Relaxed structures from a DFT study of these cases:
- bis(ethylcyclopentadienyl)ruthenium adsorbed on a full inhibitor layer of N,N-dimethylaniline (bound by PhNMe2 → C8H10N* + ½ H2; 2.2 per nm²) on bare TiN(100)
- the reaction Ru(EtCp)2 → C14H17Ru* + H* (by C-H scission, on the surface's metal atoms; Ru(EtCp)2 = bis(ethylcyclopentadienyl)ruthenium) at a full inhibitor layer of N,N-dimethylaniline (bound by PhNMe2 → C8H10N* + ½ H2; 2.2 per nm²) on bare TiN(100)
- the reaction [C8H10N]* + Ru(EtCp)2 → EtCp* + [C8H10N]Ru(EtCp)* (Ru(EtCp)2 = bis(ethylcyclopentadienyl)ruthenium) at a full inhibitor layer of N,N-dimethylaniline (bound by PhNMe2 → C8H10N* + ½ H2; 2.2 per nm²) on bare TiN(100)
- bis(ethylcyclopentadienyl)ruthenium adsorbed on a full inhibitor layer of N,N-dimethylaniline (bound by PhNMe2 → C8H10N* + ½ H2; 2.2 per nm²), less one molecule per cell, on bare TiN(100)
- the reaction Ru(EtCp)2 → C14H17Ru* + H* (by C-H scission, on the surface's metal atoms; Ru(EtCp)2 = bis(ethylcyclopentadienyl)ruthenium) at a full inhibitor layer of N,N-dimethylaniline (bound by PhNMe2 → C8H10N* + ½ H2; 2.2 per nm²), less one molecule per cell, on bare TiN(100)
- the reaction [C8H10N]* + Ru(EtCp)2 → EtCp* + [C8H10N]Ru(EtCp)* (Ru(EtCp)2 = bis(ethylcyclopentadienyl)ruthenium) at a full inhibitor layer of N,N-dimethylaniline (bound by PhNMe2 → C8H10N* + ½ H2; 2.2 per nm²), less one molecule per cell, on bare TiN(100)

They can include metastable forms and reference structures, such as a clean host or a free molecule. Learned potentials proposed many of the starting structures, and made any amorphous part.

A slab (C38H48N83RuTi80), relaxed in r2SCAN+rVV10 with the first 80 atoms held:
250
Lattice="13.3585 0 0 0 13.3585 0 0 0 27.5" pbc="T T F"
N 0 0 6
N 6.679 0 6
Ti 4.676 0.668 6
Ti 11.355 0.668 6
N 2.672 1.336 6
N 9.351 1.336 6
Ti 0.668 2.004 6
Ti 7.347 2.004 6
N 5.343 2.672 6
N 12.023 2.672 6
Ti 3.34 3.34 6
Ti 10.019 3.34 6
N 1.336 4.008 6
N 8.015 4.008 6
Ti 6.011 4.676 6
Ti 12.691 4.676 6
N 4.008 5.343 6
N 10.687 5.343 6
Ti 2.004 6.011 6
Ti 8.683 6.011 6
N 0 6.679 6
N 6.679 6.679 6
Ti 4.676 7.347 6
Ti 11.355 7.347 6
N 2.672 8.015 6
N 9.351 8.015 6
Ti 0.668 8.683 6
Ti 7.347 8.683 6
N 5.343 9.351 6
N 12.023 9.351 6
Ti 3.34 10.019 6
Ti 10.019 10.019 6
N 1.336 10.687 6
N 8.015 10.687 6
Ti 6.011 11.355 6
Ti 12.691 11.355 6
N 4.008 12.023 6
N 10.687 12.023 6
Ti 2.004 12.691 6
Ti 8.683 12.691 6
Ti 0 0 8.112
Ti 6.679 0 8.112
N 4.676 0.668 8.112
N 11.355 0.668 8.112
Ti 2.672 1.336 8.112
Ti 9.351 1.336 8.112
N 0.668 2.004 8.112
N 7.347 2.004 8.112
Ti 5.343 2.672 8.112
Ti 12.023 2.672 8.112
N 3.34 3.34 8.112
N 10.019 3.34 8.112
Ti 1.336 4.008 8.112
Ti 8.015 4.008 8.112
N 6.011 4.676 8.112
N 12.691 4.676 8.112
Ti 4.008 5.343 8.112
Ti 10.687 5.343 8.112
N 2.004 6.011 8.112
N 8.683 6.011 8.112
Ti 0 6.679 8.112
Ti 6.679 6.679 8.112
N 4.676 7.347 8.112
N 11.355 7.347 8.112
Ti 2.672 8.015 8.112
Ti 9.351 8.015 8.112
N 0.668 8.683 8.112
N 7.347 8.683 8.112
Ti 5.343 9.351 8.112
Ti 12.023 9.351 8.112
N 3.34 10.019 8.112
N 10.019 10.019 8.112
Ti 1.336 10.687 8.112
Ti 8.015 10.687 8.112
N 6.011 11.355 8.112
N 12.691 11.355 8.112
Ti 4.008 12.023 8.112
Ti 10.687 12.023 8.112
N 2.004 12.691 8.112
N 8.683 12.691 8.112
N 6.677 0.006 10.226
Ti 11.385 0.641 10.229
Ti 4.693 0.658 10.217
N 2.676 1.34 10.227
N 9.361 1.33 10.238
Ti 0.661 1.994 10.232
Ti 7.343 1.987 10.214
N 5.34 2.675 10.231
N 12.026 2.673 10.243
Ti 10.026 3.341 10.221
Ti 3.335 3.383 10.216
N 8.015 4.008 10.239
Ti 5.998 4.686 10.219
Ti 12.721 4.698 10.235
N 4.003 5.346 10.238
N 10.697 5.351 10.244
Ti 1.996 6.003 10.24
Ti 8.69 6.022 10.229
N 0.008 6.681 10.236
N 6.683 6.688 10.241
Ti 4.666 7.313 10.221
Ti 11.387 7.369 10.235
Ti 7.356 8.708 10.237
N 5.337 9.351 10.239
Ti 3.319 10.027 10.23
Ti 6.031 11.379 10.221
N 4 12.026 10.225
Ti 1.957 12.691 10.22
Ti 8.651 12.681 10.226
N 13.352 13.346 10.25
N 1.337 4.002 10.26
N 2.662 8.017 10.251
N 9.358 8.02 10.253
Ti 0.631 8.681 10.253
N 12.021 9.352 10.271
Ti 10.04 10.011 10.258
N 1.334 10.679 10.265
N 8.023 10.688 10.261
Ti 12.706 11.326 10.263
N 10.687 12.015 10.251
Ti 2.667 1.337 12.211
Ti 9.351 1.347 12.22
Ti 5.35 2.679 12.218
Ti 12.029 2.669 12.23
Ti 8.024 4.011 12.226
Ti 10.683 5.33 12.232
Ti 6.679 6.674 12.234
Ti 2.67 8.008 12.242
Ti 5.341 9.34 12.214
Ti 4.027 12.032 12.219
Ti 10.689 12.004 12.248
N 4.661 0.685 12.326
N 3.362 3.328 12.296
N 2.006 6.009 12.33
N 11.358 7.336 12.33
Ti 9.349 8.032 12.258
N 3.351 10.013 12.341
N 5.988 11.353 12.334
N 2.014 12.713 12.29
N 8.688 12.711 12.311
Ti 6.687 0.038 12.406
N 11.347 0.662 12.369
N 0.664 1.996 12.352
N 7.354 2.026 12.354
N 10.024 3.34 12.391
Ti 1.383 3.997 12.359
N 6.025 4.677 12.362
N 12.688 4.658 12.358
Ti 4.001 5.334 12.445
N 8.688 6.014 12.387
Ti 0.005 6.653 12.443
N 4.676 7.354 12.361
N 0.671 8.687 12.393
N 7.336 8.686 12.38
N 10.008 10.022 12.365
Ti 1.355 10.723 12.365
Ti 7.95 10.741 12.357
N 12.679 11.317 12.374
Ti 0.003 13.34 12.453
Ti 12.033 9.31 12.625
H 0.081 6.562 14.175
H 3.913 11.189 14.449
H 1.635 1.557 14.515
H 3.152 12.834 14.502
H 3.345 2.167 14.574
C 3.768 5.28 14.612
H 2.55 9.244 14.647
C 0.031 12.987 14.633
C 6.534 13.339 14.569
N 1.846 3.653 14.714
H 10.571 7.002 14.697
H 9.874 11.099 14.673
N 1.806 11.198 14.681
N 7.766 11.209 14.745
H 9.179 12.758 14.675
H 5.665 1.949 14.75
H 13.21 3.039 14.782
H 5.414 6.657 14.832
C 11.554 9.028 14.801
H 11.796 1.053 14.901
H 8.298 9.184 14.853
C 3.131 11.817 14.897
C 2.329 2.276 14.961
H 0.118 4.769 15.14
C 9.104 11.753 15.082
C 10.693 7.94 15.224
H 6.583 9.525 15.173
C 5.865 1.001 15.257
C 0.493 3.757 15.298
H 0.888 9.381 15.294
C 1.875 9.843 15.265
C 7.608 9.872 15.335
C 6.818 12.186 15.31
C 12.471 0.364 15.407
C 2.825 4.565 15.365
C 4.673 6.057 15.36
C 0.815 12.072 15.359
C 11.462 9.964 15.901
H 11.968 10.917 15.944
H 2.368 2.055 16.034
H 3.367 11.882 15.965
H 1.341 6.858 16.149
H 9.237 11.809 16.164
H 2.313 9.859 16.265
H 0.474 3.489 16.358
H 7.83 9.855 16.405
C 10.06 8.237 16.474
C 5.438 0.888 16.576
C 6.361 12.026 16.621
C 4.678 6.113 16.749
C 12.359 0.257 16.79
C 2.829 4.595 16.761
Ru 12.16 8.123 16.841
C 0.752 11.988 16.752
C 10.532 9.517 16.909
C 0.708 7.057 17
H 9.351 7.607 16.992
H 4.933 1.715 17.064
H 12.686 5.285 17.053
H 6.552 11.12 17.182
C 5.66 13.052 17.248
H 11.617 0.839 17.327
H 2.104 4.024 17.329
H 5.403 6.728 17.271
H 1.394 11.303 17.292
C 3.746 5.368 17.457
C 13.001 6.226 17.47
C 13.206 12.754 17.473
C 0.755 8.202 17.847
H 1.46 9.015 17.794
H 9.502 11.116 17.897
C 10.119 10.245 18.153
H 5.316 12.92 18.268
H 3.719 5.392 18.54
C 12.397 6.872 18.593
H 11.011 10.656 18.635
H 13.155 12.658 18.552
H 8.365 9.094 18.716
C 13.084 8.105 18.83
C 9.334 9.382 19.133
H 11.562 6.497 19.167
H 9.874 8.463 19.369
H 13.085 10.079 19.598
C 12.885 9.064 19.957
H 9.144 9.919 20.064
H 11.844 9.047 20.285
H 1.492 8.772 20.836
C 0.444 8.75 21.141
H 0.237 7.754 21.539
H 0.308 9.475 21.947

A slab (C38H48N83RuTi80), relaxed in r2SCAN+rVV10 with the first 80 atoms held:
250
Lattice="13.3585 0 0 0 13.3585 0 0 0 27.5" pbc="T T F"
N 0 0 6
N 6.679 0 6
Ti 4.676 0.668 6
Ti 11.355 0.668 6
N 2.672 1.336 6
N 9.351 1.336 6
Ti 0.668 2.004 6
Ti 7.347 2.004 6
N 5.343 2.672 6
N 12.023 2.672 6
Ti 3.34 3.34 6
Ti 10.019 3.34 6
N 1.336 4.008 6
N 8.015 4.008 6
Ti 6.011 4.676 6
Ti 12.691 4.676 6
N 4.008 5.343 6
N 10.687 5.343 6
Ti 2.004 6.011 6
Ti 8.683 6.011 6
N 0 6.679 6
N 6.679 6.679 6
Ti 4.676 7.347 6
Ti 11.355 7.347 6
N 2.672 8.015 6
N 9.351 8.015 6
Ti 0.668 8.683 6
Ti 7.347 8.683 6
N 5.343 9.351 6
N 12.023 9.351 6
Ti 3.34 10.019 6
Ti 10.019 10.019 6
N 1.336 10.687 6
N 8.015 10.687 6
Ti 6.011 11.355 6
Ti 12.691 11.355 6
N 4.008 12.023 6
N 10.687 12.023 6
Ti 2.004 12.691 6
Ti 8.683 12.691 6
Ti 0 0 8.112
Ti 6.679 0 8.112
N 4.676 0.668 8.112
N 11.355 0.668 8.112
Ti 2.672 1.336 8.112
Ti 9.351 1.336 8.112
N 0.668 2.004 8.112
N 7.347 2.004 8.112
Ti 5.343 2.672 8.112
Ti 12.023 2.672 8.112
N 3.34 3.34 8.112
N 10.019 3.34 8.112
Ti 1.336 4.008 8.112
Ti 8.015 4.008 8.112
N 6.011 4.676 8.112
N 12.691 4.676 8.112
Ti 4.008 5.343 8.112
Ti 10.687 5.343 8.112
N 2.004 6.011 8.112
N 8.683 6.011 8.112
Ti 0 6.679 8.112
Ti 6.679 6.679 8.112
N 4.676 7.347 8.112
N 11.355 7.347 8.112
Ti 2.672 8.015 8.112
Ti 9.351 8.015 8.112
N 0.668 8.683 8.112
N 7.347 8.683 8.112
Ti 5.343 9.351 8.112
Ti 12.023 9.351 8.112
N 3.34 10.019 8.112
N 10.019 10.019 8.112
Ti 1.336 10.687 8.112
Ti 8.015 10.687 8.112
N 6.011 11.355 8.112
N 12.691 11.355 8.112
Ti 4.008 12.023 8.112
Ti 10.687 12.023 8.112
N 2.004 12.691 8.112
N 8.683 12.691 8.112
N 6.678 0.005 10.227
Ti 11.384 0.644 10.229
Ti 4.694 0.658 10.218
N 2.676 1.34 10.228
N 9.361 1.328 10.241
Ti 0.661 1.996 10.232
Ti 7.345 1.986 10.214
N 5.341 2.674 10.23
N 12.026 2.674 10.242
Ti 10.025 3.339 10.222
Ti 3.335 3.382 10.215
N 8.015 4.008 10.24
Ti 5.998 4.685 10.219
Ti 12.72 4.698 10.235
N 4.003 5.346 10.237
N 10.696 5.351 10.247
Ti 1.995 6.003 10.24
Ti 8.689 6.024 10.23
N 0.006 6.681 10.235
N 6.683 6.687 10.24
Ti 4.665 7.312 10.22
Ti 11.385 7.371 10.237
Ti 7.355 8.708 10.237
N 5.335 9.351 10.237
Ti 3.317 10.028 10.231
Ti 6.029 11.379 10.216
N 3.999 12.026 10.225
Ti 1.958 12.691 10.219
Ti 8.651 12.68 10.233
N 13.352 13.347 10.246
N 1.337 4.002 10.26
N 2.661 8.016 10.251
N 9.357 8.021 10.251
Ti 0.631 8.681 10.253
N 12.02 9.353 10.272
Ti 10.037 10.01 10.255
N 1.334 10.679 10.268
N 8.021 10.687 10.262
Ti 12.707 11.326 10.262
N 10.686 12.016 10.254
Ti 2.667 1.337 12.211
Ti 9.352 1.344 12.227
Ti 5.35 2.676 12.218
Ti 12.03 2.67 12.23
Ti 8.024 4.011 12.226
Ti 10.683 5.332 12.235
Ti 6.679 6.674 12.232
Ti 2.668 8.007 12.242
Ti 5.337 9.339 12.211
Ti 4.025 12.033 12.218
Ti 10.685 12.004 12.248
N 4.66 0.685 12.325
N 3.363 3.327 12.294
N 2.005 6.01 12.331
N 11.352 7.338 12.341
Ti 9.35 8.034 12.259
N 3.348 10.011 12.347
N 5.982 11.352 12.32
N 2.016 12.713 12.291
N 8.69 12.706 12.34
Ti 6.691 0.032 12.405
N 11.348 0.662 12.366
N 0.665 1.999 12.35
N 7.355 2.023 12.352
N 10.024 3.339 12.392
Ti 1.387 3.998 12.359
N 6.026 4.675 12.36
N 12.688 4.658 12.354
Ti 4.005 5.335 12.44
N 8.687 6.014 12.39
Ti -0.001 6.655 12.436
N 4.676 7.353 12.358
N 0.672 8.687 12.395
N 7.333 8.685 12.376
N 10.005 10.025 12.357
Ti 1.361 10.726 12.37
Ti 7.942 10.735 12.359
N 12.681 11.321 12.373
Ti 0 13.339 12.442
Ti 12.039 9.321 12.608
H 0.04 6.555 14.157
H 3.926 11.099 14.444
H 1.687 1.566 14.503
H 3.274 12.789 14.485
H 3.389 2.194 14.593
C 3.789 5.291 14.606
C 0.059 13.039 14.618
C 6.519 13.344 14.564
H 5.782 2.011 14.721
N 1.872 3.663 14.713
H 10.244 7.315 14.714
N 1.831 11.243 14.702
H 13.257 3 14.807
H 5.433 6.673 14.814
H 7.86 9.038 14.835
C 11.573 9.141 14.783
H 2.517 9.266 14.789
H 9.665 10.764 14.792
N 7.584 11.118 14.764
H 9.173 12.486 14.801
H 11.809 1.09 14.863
C 3.194 11.779 14.895
C 2.366 2.291 14.963
H 0.113 4.75 15.078
H 6.189 9.581 15.109
C 5.918 1.057 15.239
C 10.554 8.217 15.237
C 8.954 11.488 15.181
C 0.516 3.76 15.289
C 4.691 6.078 15.348
H 0.813 9.462 15.277
C 7.243 9.795 15.312
C 1.808 9.902 15.328
C 6.725 12.184 15.317
C 12.529 0.461 15.384
C 2.845 4.582 15.363
C 0.899 12.194 15.363
C 11.683 10.074 15.881
H 12.336 10.933 15.9
H 2.387 2.064 16.036
H 1.053 6.564 15.982
H 3.453 11.852 15.956
H 9.02 11.512 16.271
H 0.494 3.552 16.362
H 7.416 9.73 16.391
H 2.138 9.936 16.369
C 10.028 8.616 16.511
C 5.484 0.99 16.558
C 6.273 12.08 16.636
C 4.687 6.154 16.735
C 12.507 0.472 16.773
C 2.843 4.628 16.759
H 12.186 5.231 16.797
Ru 12.087 8.121 16.788
C 0.931 12.236 16.759
C 0.456 6.78 16.853
C 10.743 9.784 16.93
H 5.028 1.853 17.032
H 9.245 8.111 17.06
H 6.414 11.174 17.213
H 11.792 1.092 17.305
H 2.117 4.063 17.331
C 12.64 6.084 17.275
H 5.407 6.779 17.253
H 1.622 11.611 17.313
C 5.642 13.156 17.251
C 3.753 5.415 17.448
C 0.061 13.051 17.47
H 1.512 8.53 17.745
C 0.684 7.843 17.773
H 10.195 11.613 17.885
C 10.508 10.6 18.168
H 5.297 13.062 18.275
C 12.146 6.734 18.448
H 3.723 5.453 18.53
H 8.484 9.966 18.634
H 0.087 13.056 18.553
H 11.455 10.738 18.695
C 13.017 7.825 18.767
H 11.268 6.448 19.01
H 0.24 10.504 18.978
C 9.47 9.997 19.105
H 9.735 8.973 19.377
H 1.516 9.675 19.871
C 0.458 9.943 19.889
C 12.937 8.701 19.977
H 9.38 10.582 20.022
H 11.896 8.991 20.15
H 0.297 10.599 20.746
H 13.23 8.112 20.855

A slab (C24H30N83Ti80), relaxed in r2SCAN+rVV10 with the first 80 atoms held:
217
Lattice="13.3585 0 0 0 13.3585 0 0 0 25" pbc="T T F"
N 0 0 6
N 6.679 0 6
Ti 4.676 0.668 6
Ti 11.355 0.668 6
N 2.672 1.336 6
N 9.351 1.336 6
Ti 0.668 2.004 6
Ti 7.347 2.004 6
N 5.343 2.672 6
N 12.023 2.672 6
Ti 3.34 3.34 6
Ti 10.019 3.34 6
N 1.336 4.008 6
N 8.015 4.008 6
Ti 6.011 4.676 6
Ti 12.691 4.676 6
N 4.008 5.343 6
N 10.687 5.343 6
Ti 2.004 6.011 6
Ti 8.683 6.011 6
N 0 6.679 6
N 6.679 6.679 6
Ti 4.676 7.347 6
Ti 11.355 7.347 6
N 2.672 8.015 6
N 9.351 8.015 6
Ti 0.668 8.683 6
Ti 7.347 8.683 6
N 5.343 9.351 6
N 12.023 9.351 6
Ti 3.34 10.019 6
Ti 10.019 10.019 6
N 1.336 10.687 6
N 8.015 10.687 6
Ti 6.011 11.355 6
Ti 12.691 11.355 6
N 4.008 12.023 6
N 10.687 12.023 6
Ti 2.004 12.691 6
Ti 8.683 12.691 6
Ti 0 0 8.112
Ti 6.679 0 8.112
N 4.676 0.668 8.112
N 11.355 0.668 8.112
Ti 2.672 1.336 8.112
Ti 9.351 1.336 8.112
N 0.668 2.004 8.112
N 7.347 2.004 8.112
Ti 5.343 2.672 8.112
Ti 12.023 2.672 8.112
N 3.34 3.34 8.112
N 10.019 3.34 8.112
Ti 1.336 4.008 8.112
Ti 8.015 4.008 8.112
N 6.011 4.676 8.112
N 12.691 4.676 8.112
Ti 4.008 5.343 8.112
Ti 10.687 5.343 8.112
N 2.004 6.011 8.112
N 8.683 6.011 8.112
Ti 0 6.679 8.112
Ti 6.679 6.679 8.112
N 4.676 7.347 8.112
N 11.355 7.347 8.112
Ti 2.672 8.015 8.112
Ti 9.351 8.015 8.112
N 0.668 8.683 8.112
N 7.347 8.683 8.112
Ti 5.343 9.351 8.112
Ti 12.023 9.351 8.112
N 3.34 10.019 8.112
N 10.019 10.019 8.112
Ti 1.336 10.687 8.112
Ti 8.015 10.687 8.112
N 6.011 11.355 8.112
N 12.691 11.355 8.112
Ti 4.008 12.023 8.112
Ti 10.687 12.023 8.112
N 2.004 12.691 8.112
N 8.683 12.691 8.112
N 0.001 0.002 10.248
N 6.679 0.003 10.244
Ti 4.698 0.658 10.227
Ti 11.383 0.656 10.227
N 2.677 1.337 10.242
N 9.358 1.333 10.243
Ti 0.664 1.993 10.241
Ti 7.34 1.98 10.224
N 5.339 2.671 10.243
N 12.025 2.669 10.241
Ti 10.021 3.344 10.222
Ti 3.331 3.374 10.23
N 8.007 4.003 10.242
Ti 5.987 4.679 10.226
Ti 12.709 4.667 10.229
N 4.006 5.341 10.246
N 10.69 5.342 10.238
Ti 2.023 5.992 10.227
Ti 8.68 6.013 10.22
N 0.004 6.682 10.24
N 6.677 6.682 10.239
Ti 4.663 7.315 10.218
Ti 11.345 7.344 10.217
N 2.672 8.015 10.241
N 9.348 8.019 10.238
Ti 0.674 8.699 10.229
Ti 7.352 8.701 10.23
N 5.339 9.353 10.245
N 12.02 9.356 10.243
Ti 3.327 10.031 10.234
Ti 10.003 10.028 10.234
Ti 6.041 11.379 10.228
Ti 12.72 11.369 10.23
N 4.007 12.026 10.24
N 10.687 12.024 10.241
Ti 1.968 12.685 10.231
Ti 8.65 12.689 10.229
N 1.335 4.001 10.253
N 1.339 10.686 10.25
N 8.017 10.689 10.251
Ti 2.664 1.343 12.224
Ti 9.346 1.348 12.228
Ti 5.354 2.665 12.233
Ti 12.027 2.668 12.233
Ti 8.018 4.012 12.23
Ti 10.684 5.343 12.229
Ti 6.672 6.675 12.227
Ti 13.349 6.684 12.223
Ti 2.672 8.009 12.234
Ti 9.346 8.017 12.23
Ti 5.343 9.348 12.222
Ti 12.021 9.344 12.226
Ti 4.019 12.028 12.232
Ti 10.695 12.025 12.232
N 3.351 3.327 12.337
Ti 1.352 4.028 12.346
N 1.981 6.025 12.323
N 4.679 7.355 12.335
Ti 8.007 10.706 12.349
N 6 11.336 12.334
N 12.679 11.332 12.329
N 2.019 12.701 12.33
N 8.7 12.703 12.327
N 4.668 0.673 12.351
N 11.347 0.672 12.352
N 0.668 2.003 12.387
N 7.353 2.012 12.384
N 10.022 3.342 12.392
N 6.018 4.674 12.384
N 12.685 4.683 12.374
Ti 3.999 5.317 12.448
N 8.681 6.011 12.386
N 11.35 7.346 12.391
N 0.661 8.677 12.376
N 7.338 8.677 12.38
N 3.349 10.014 12.375
N 10.023 10.016 12.38
Ti 1.334 10.7 12.35
Ti 6.705 13.35 12.449
Ti 0.019 13.338 12.454
C 3.6 5.545 14.616
C 13.215 12.93 14.63
C 6.572 13.002 14.62
N 1.622 4.04 14.744
N 1.412 10.979 14.729
N 8.043 10.995 14.74
H 3.526 11.146 14.722
H 10.163 11.107 14.744
H 2.632 12.707 14.744
H 9.307 12.687 14.747
H 1.772 1.931 14.777
H 3.341 2.817 14.773
H 13.123 3.104 14.827
H 5.313 6.825 14.84
H 2.341 9.102 14.791
H 8.894 9.09 14.804
H 11.881 1.242 14.873
H 5.402 1.432 14.872
H 13.06 4.859 15.088
H 0.595 9.063 15.119
C 2.658 11.687 15.118
C 9.307 11.67 15.132
C 2.325 2.798 15.157
H 7.156 9.119 15.162
C 12.285 0.347 15.342
C 5.714 0.494 15.333
C 0.261 3.95 15.302
C 2.407 5.176 15.271
C 4.371 6.509 15.285
C 1.517 9.617 15.289
C 8.101 9.64 15.315
C 0.3 11.771 15.303
C 6.955 11.83 15.301
H 2.75 11.715 16.209
H 9.389 11.709 16.223
H 2.358 2.735 16.252
H 0.271 3.756 16.38
C 1.98 5.814 16.437
H 1.755 9.626 16.357
H 8.35 9.658 16.382
C 3.983 7.134 16.468
C 13.141 11.394 16.543
C 6.42 11.494 16.545
C 11.792 0.016 16.602
C 5.205 0.203 16.595
H 1.042 5.556 16.91
H 4.616 7.887 16.927
C 2.76 6.805 17.029
H 0.104 10.484 17.031
H 6.693 10.575 17.047
H 11.069 0.658 17.095
H 4.543 0.903 17.096
C 12.202 12.191 17.192
C 5.534 12.354 17.188
H 2.409 7.297 17.929
H 11.807 11.882 18.153
H 5.126 12.079 18.155

A slab (C24H30N83Ti80), relaxed in r2SCAN+rVV10 with the first 80 atoms held:
217
Lattice="13.3585 0 0 0 13.3585 0 0 0 25" pbc="T T F"
N 0 0 6
N 6.679 0 6
Ti 4.676 0.668 6
Ti 11.355 0.668 6
N 2.672 1.336 6
N 9.351 1.336 6
Ti 0.668 2.004 6
Ti 7.347 2.004 6
N 5.343 2.672 6
N 12.023 2.672 6
Ti 3.34 3.34 6
Ti 10.019 3.34 6
N 1.336 4.008 6
N 8.015 4.008 6
Ti 6.011 4.676 6
Ti 12.691 4.676 6
N 4.008 5.343 6
N 10.687 5.343 6
Ti 2.004 6.011 6
Ti 8.683 6.011 6
N 0 6.679 6
N 6.679 6.679 6
Ti 4.676 7.347 6
Ti 11.355 7.347 6
N 2.672 8.015 6
N 9.351 8.015 6
Ti 0.668 8.683 6
Ti 7.347 8.683 6
N 5.343 9.351 6
N 12.023 9.351 6
Ti 3.34 10.019 6
Ti 10.019 10.019 6
N 1.336 10.687 6
N 8.015 10.687 6
Ti 6.011 11.355 6
Ti 12.691 11.355 6
N 4.008 12.023 6
N 10.687 12.023 6
Ti 2.004 12.691 6
Ti 8.683 12.691 6
Ti 0 0 8.112
Ti 6.679 0 8.112
N 4.676 0.668 8.112
N 11.355 0.668 8.112
Ti 2.672 1.336 8.112
Ti 9.351 1.336 8.112
N 0.668 2.004 8.112
N 7.347 2.004 8.112
Ti 5.343 2.672 8.112
Ti 12.023 2.672 8.112
N 3.34 3.34 8.112
N 10.019 3.34 8.112
Ti 1.336 4.008 8.112
Ti 8.015 4.008 8.112
N 6.011 4.676 8.112
N 12.691 4.676 8.112
Ti 4.008 5.343 8.112
Ti 10.687 5.343 8.112
N 2.004 6.011 8.112
N 8.683 6.011 8.112
Ti 0 6.679 8.112
Ti 6.679 6.679 8.112
N 4.676 7.347 8.112
N 11.355 7.347 8.112
Ti 2.672 8.015 8.112
Ti 9.351 8.015 8.112
N 0.668 8.683 8.112
N 7.347 8.683 8.112
Ti 5.343 9.351 8.112
Ti 12.023 9.351 8.112
N 3.34 10.019 8.112
N 10.019 10.019 8.112
Ti 1.336 10.687 8.112
Ti 8.015 10.687 8.112
N 6.011 11.355 8.112
N 12.691 11.355 8.112
Ti 4.008 12.023 8.112
Ti 10.687 12.023 8.112
N 2.004 12.691 8.112
N 8.683 12.691 8.112
N 0.001 0.003 10.248
N 6.679 0.003 10.244
Ti 4.698 0.658 10.227
Ti 11.383 0.656 10.227
N 2.677 1.337 10.241
N 9.358 1.333 10.243
Ti 0.664 1.993 10.241
Ti 7.34 1.98 10.224
N 5.339 2.671 10.243
N 12.025 2.669 10.241
Ti 10.021 3.344 10.221
Ti 3.331 3.374 10.23
N 8.008 4.003 10.242
Ti 5.988 4.679 10.226
Ti 12.709 4.668 10.229
N 4.007 5.341 10.246
N 10.69 5.342 10.238
Ti 2.023 5.992 10.228
Ti 8.68 6.013 10.22
N 0.005 6.682 10.241
N 6.677 6.682 10.24
Ti 4.663 7.314 10.218
Ti 11.345 7.343 10.217
N 2.672 8.015 10.241
N 9.348 8.02 10.238
Ti 0.674 8.699 10.228
Ti 7.352 8.701 10.23
N 5.339 9.353 10.245
N 12.02 9.356 10.243
Ti 3.327 10.031 10.233
Ti 10.003 10.028 10.234
Ti 6.042 11.379 10.228
Ti 12.72 11.369 10.231
N 4.007 12.026 10.24
N 10.687 12.024 10.241
Ti 1.968 12.685 10.23
Ti 8.65 12.689 10.229
N 1.335 4.001 10.253
N 1.339 10.686 10.25
N 8.017 10.689 10.251
Ti 2.664 1.343 12.224
Ti 9.346 1.348 12.228
Ti 5.354 2.665 12.234
Ti 12.027 2.668 12.233
Ti 8.017 4.012 12.23
Ti 10.684 5.343 12.229
Ti 6.672 6.675 12.228
Ti 13.349 6.684 12.223
Ti 2.673 8.009 12.233
Ti 9.346 8.016 12.23
Ti 5.343 9.348 12.222
Ti 12.021 9.344 12.226
Ti 4.019 12.028 12.232
Ti 10.695 12.025 12.232
N 3.351 3.327 12.336
Ti 1.352 4.027 12.346
N 1.981 6.025 12.324
N 4.679 7.355 12.337
Ti 1.334 10.7 12.35
Ti 8.007 10.706 12.348
N 6 11.336 12.333
N 12.679 11.332 12.329
N 2.019 12.701 12.329
N 8.7 12.703 12.327
N 4.668 0.673 12.351
N 11.347 0.672 12.352
N 0.668 2.003 12.386
N 7.353 2.012 12.384
N 10.022 3.342 12.392
N 6.019 4.674 12.384
N 12.685 4.683 12.374
Ti 3.999 5.317 12.447
N 8.681 6.011 12.386
N 11.35 7.346 12.391
N 0.661 8.677 12.376
N 7.338 8.677 12.38
N 3.349 10.014 12.375
N 10.024 10.016 12.38
Ti 6.706 13.35 12.449
Ti 0.019 13.338 12.453
C 3.61 5.531 14.616
C 13.217 12.93 14.631
C 6.573 13 14.62
N 1.622 4.038 14.743
N 1.414 10.98 14.729
N 8.039 10.99 14.738
H 10.159 11.107 14.747
H 3.528 11.157 14.718
H 2.627 12.714 14.742
H 9.301 12.685 14.749
H 1.755 1.927 14.777
H 3.331 2.802 14.769
H 13.114 3.119 14.825
H 5.336 6.793 14.843
H 2.349 9.106 14.791
H 8.896 9.089 14.805
H 11.885 1.243 14.874
H 5.408 1.433 14.875
H 13.068 4.873 15.091
H 0.603 9.064 15.127
C 2.658 11.693 15.116
C 9.302 11.668 15.133
C 2.315 2.79 15.155
H 7.156 9.112 15.155
C 12.287 0.346 15.343
C 5.714 0.492 15.333
C 0.261 3.958 15.302
C 2.416 5.166 15.274
C 4.392 6.483 15.289
C 1.525 9.62 15.291
C 8.099 9.635 15.313
C 0.301 11.77 15.302
C 6.949 11.824 15.298
H 2.751 11.721 16.207
H 9.382 11.706 16.224
H 2.35 2.727 16.25
H 0.269 3.761 16.38
C 2 5.799 16.447
H 1.767 9.634 16.358
H 8.343 9.653 16.381
C 4.014 7.101 16.479
C 13.139 11.391 16.54
C 6.404 11.482 16.536
C 11.792 0.013 16.601
C 5.195 0.195 16.59
H 1.063 5.543 16.923
H 4.656 7.844 16.942
C 2.79 6.779 17.042
H 0.101 10.48 17.028
H 6.669 10.558 17.033
H 11.069 0.654 17.095
H 4.532 0.893 17.09
C 12.199 12.186 17.19
C 5.515 12.34 17.177
H 2.448 7.267 17.947
H 11.803 11.876 18.149
H 5.098 12.06 18.138
